Relaxed crystal structures

Sr2AlO3F (P4/nmm), relaxed in r2SCAN:
{"group": "P4/nmm", "origin": 2, "cell": {"a": 3.725, "c": 13.21}, "sites": [["Sr", "2c", 0.25, 0.25, 0.1018], ["Sr", "2c", 0.25, 0.25, 0.3765], ["Al", "2c", 0.25, 0.25, 0.7743], ["O", "2c", 0.25, 0.25, 0.9117], ["O", "4f", 0.75, 0.25, 0.2513], ["F", "2c", 0.25, 0.25, 0.5686]]}

ZnAl2Se2S2 (Imma), relaxed in r2SCAN:
{"group": "Imma", "cell": {"a": 7.294, "b": 7.279, "c": 10.288}, "sites": [["Zn", "4e", 0, 0.25, 0.6452], ["Al", "4a", 0, 0, 0], ["Al", "4c", 0.25, 0.25, 0.25], ["S", "8h", 0, 0.0249, 0.2358], ["Se", "8i", 0.2386, 0.25, 0.0038]]}
